Relaxed surfaces of LaCu4P2 (R-3m)

Miller indices refer to the conventional cell with roughly a = 4.0 Å, c = 22.3 Å. A slab's termination, or an adsorbate's site, needn't be the most stable one. Unless it was free, the lattice is the bulk crystal's, which may come from another functional.

A (10-17) slab (12 Cu, 3 La and 6 P atoms), relaxed in RPBE with the first 7 atoms held:
21
Lattice="4.1001 0 0 -2.05 11.3021 0 0 0 21.6861" pbc="T T F"
P 0 3.069 10.235
La 2.05 0.89 10.843
Cu 2.05 4.205 10.751
Cu 0 5.811 10.76
Cu 2.05 7.272 10.926
Cu 0 8.878 10.935
P 2.05 10.014 11.451
P 2.049 0.467 7.903
Cu -0.002 1.5 8.34
Cu 2.048 3.091 8.408
Cu -0.002 4.655 8.541
La 2.05 9.607 8.458
Cu 2.048 6.134 8.661
P -0.002 7.318 8.891
P 2.052 5.765 12.795
Cu 0.002 6.948 13.025
Cu 2.052 8.428 13.145
La 0 3.475 13.229
Cu 0.002 0.28 13.346
Cu 0.002 9.992 13.278
P 2.051 1.314 13.783

A (10-17) slab (12 Cu, 3 La and 6 P atoms), relaxed in RPBE with the first 11 atoms held:
21
Lattice="4.1001 0 0 -2.05 11.3021 0 0 0 21.6861" pbc="T T F"
P 2.049 0.467 6.653
Cu -0.002 1.5 7.09
Cu 2.048 3.091 7.158
La 2.05 9.607 7.208
Cu -0.002 4.655 7.291
Cu 2.048 6.134 7.411
P -0.002 7.318 7.641
P 0 3.069 8.985
Cu 2.05 4.205 9.501
Cu 0 5.811 9.51
La 2.05 0.89 9.593
Cu 2.05 7.243 9.66
Cu 0 8.793 9.718
P 2.05 10.005 10.092
P 2.052 5.747 11.546
Cu 0.002 6.945 11.781
Cu 2.052 8.453 11.843
La 0 3.46 11.977
Cu 0.002 9.989 12.022
Cu 0.002 0.248 12.056
P 2.051 1.277 12.528

A (10-17) slab with H added as an adsorbate (24 Cu, 1 H, 6 La and 12 P atoms), relaxed in RPBE with the first 22 atoms held:
43
Lattice="8.2002 0 0 -2.05 11.3021 0 0 0 21.6861" pbc="T T F"
P 2.049 0.467 6.653
P 6.149 0.467 6.653
Cu -0.002 1.5 7.09
Cu 4.098 1.5 7.09
Cu 2.048 3.091 7.158
Cu 6.148 3.091 7.158
La 2.05 9.607 7.208
La 6.15 9.607 7.208
Cu -0.002 4.655 7.291
Cu 4.098 4.655 7.291
Cu 2.048 6.134 7.411
Cu 6.148 6.134 7.411
P -0.002 7.318 7.641
P 4.098 7.318 7.641
P 0 3.069 8.985
P 4.1 3.069 8.985
Cu 2.05 4.205 9.501
Cu 6.15 4.205 9.501
Cu 0 5.811 9.51
Cu 4.1 5.811 9.51
La 2.05 0.89 9.593
La 6.15 0.89 9.593
Cu 0.006 8.847 9.489
Cu 6.181 7.271 9.641
Cu 2.039 7.308 9.762
Cu 4.101 8.812 9.815
P 2.009 9.973 10.086
P 6.216 9.954 10.202
P 1.945 5.662 11.475
P 6.061 5.801 11.546
Cu 3.906 6.849 11.828
Cu -0.053 7.012 11.82
Cu 5.857 8.333 11.872
Cu -0.156 9.821 11.899
Cu 3.997 0.224 12.041
La -0.046 3.469 11.976
La 4.071 3.46 11.965
Cu 2.059 8.579 11.997
Cu 0.015 0.307 12.075
Cu 4.081 10.115 12.158
P 6.103 1.249 12.539
P 2.021 1.371 12.504
H 0.467 8.467 12.763

A (10-17) slab with H added as an adsorbate (24 Cu, 1 H, 6 La and 12 P atoms), relaxed in RPBE with the first 22 atoms held:
43
Lattice="8.2002 0 0 -2.05 11.3021 0 0 0 21.6861" pbc="T T F"
P 2.049 0.467 6.653
P 6.149 0.467 6.653
Cu -0.002 1.5 7.09
Cu 4.098 1.5 7.09
Cu 2.048 3.091 7.158
Cu 6.148 3.091 7.158
La 2.05 9.607 7.208
La 6.15 9.607 7.208
Cu -0.002 4.655 7.291
Cu 4.098 4.655 7.291
Cu 2.048 6.134 7.411
Cu 6.148 6.134 7.411
P -0.002 7.318 7.641
P 4.098 7.318 7.641
P 0 3.069 8.985
P 4.1 3.069 8.985
Cu 2.05 4.205 9.501
Cu 6.15 4.205 9.501
Cu 0 5.811 9.51
Cu 4.1 5.811 9.51
La 2.05 0.89 9.593
La 6.15 0.89 9.593
Cu 4.099 8.79 9.637
Cu 0.001 8.85 9.595
Cu 2.039 7.268 9.704
Cu 6.162 7.27 9.701
P 2.04 9.966 10.139
P 6.159 9.962 10.141
P 2.078 5.732 11.531
P 6.131 5.734 11.528
Cu 4.103 7.013 11.797
Cu 0.006 6.82 11.861
Cu 1.975 8.446 11.94
Cu 6.236 8.438 11.941
Cu 4.143 0.252 12.048
La 0.002 3.432 11.977
La 4.102 3.468 11.957
Cu 4.107 9.858 11.989
Cu -0.038 0.25 12.05
Cu 0.001 10.104 12.121
P 2.052 1.252 12.548
P 6.152 1.325 12.505
H -0.006 8.447 12.607

A (10-17) slab with CH3 added as an adsorbate (1 C, 24 Cu, 3 H, 6 La and 12 P atoms), relaxed in RPBE with the first 22 atoms held:
46
Lattice="8.2002 0 0 -2.05 11.3021 0 0 0 21.6861" pbc="T T F"
P 2.049 0.467 6.653
P 6.149 0.467 6.653
Cu -0.002 1.5 7.09
Cu 4.098 1.5 7.09
Cu 2.048 3.091 7.158
Cu 6.148 3.091 7.158
La 2.05 9.607 7.208
La 6.15 9.607 7.208
Cu -0.002 4.655 7.291
Cu 4.098 4.655 7.291
Cu 2.048 6.134 7.411
Cu 6.148 6.134 7.411
P -0.002 7.318 7.641
P 4.098 7.318 7.641
P 0 3.069 8.985
P 4.1 3.069 8.985
Cu 2.05 4.205 9.501
Cu 6.15 4.205 9.501
Cu 0 5.811 9.51
Cu 4.1 5.811 9.51
La 2.05 0.89 9.593
La 6.15 0.89 9.593
Cu 0.011 8.846 9.537
Cu 6.19 7.259 9.631
Cu 2.029 7.326 9.832
Cu 4.11 8.802 9.779
P 2.032 9.968 10.081
P 6.232 9.941 10.253
P 1.877 5.649 11.49
P 5.967 5.804 11.569
Cu -0.135 6.944 11.716
Cu 3.803 6.852 11.829
Cu 5.769 8.28 11.851
Cu 3.98 0.252 12.011
La -0.081 3.462 11.981
La 4.045 3.468 11.97
Cu 1.96 8.653 12.04
Cu -0.263 9.682 12.029
Cu 0.008 0.323 12.081
Cu 4.071 10.128 12.103
P 6.086 1.255 12.54
P 2.005 1.418 12.493
C 0.585 8.824 13.778
H 0.097 7.9 14.12
H 1.622 8.805 14.168
H 0.107 9.677 14.29

A (10-17) slab (24 Cu, 6 La and 12 P atoms), relaxed in RPBE with the first 22 atoms held:
42
Lattice="8.2002 0 0 -2.05 11.3021 0 0 0 21.6861" pbc="T T F"
P 2.049 0.467 6.653
P 6.149 0.467 6.653
Cu -0.002 1.5 7.09
Cu 4.098 1.5 7.09
Cu 2.048 3.091 7.158
Cu 6.148 3.091 7.158
La 2.05 9.607 7.208
La 6.15 9.607 7.208
Cu -0.002 4.655 7.291
Cu 4.098 4.655 7.291
Cu 2.048 6.134 7.411
Cu 6.148 6.134 7.411
P -0.002 7.318 7.641
P 4.098 7.318 7.641
P 0 3.069 8.985
P 4.1 3.069 8.985
Cu 2.05 4.205 9.501
Cu 6.15 4.205 9.501
Cu 0 5.811 9.51
Cu 4.1 5.811 9.51
La 2.05 0.89 9.593
La 6.15 0.89 9.593
Cu 6.152 7.238 9.646
Cu 2.053 7.239 9.676
Cu 0.003 8.789 9.705
Cu 4.101 8.797 9.756
P 2.045 10.01 10.08
P 6.158 10 10.109
P 2.028 5.726 11.545
P 6.134 5.759 11.555
Cu 4.06 6.924 11.785
Cu -0.002 6.961 11.773
Cu 6.105 8.419 11.836
Cu 2.051 8.485 11.844
La -0.012 3.461 11.977
La 4.092 3.453 11.979
Cu -0.036 9.964 12.005
Cu 4.075 0.232 12.052
Cu 0 0.263 12.06
Cu 4.101 10.02 12.055
P 2.042 1.29 12.528
P 6.134 1.261 12.539
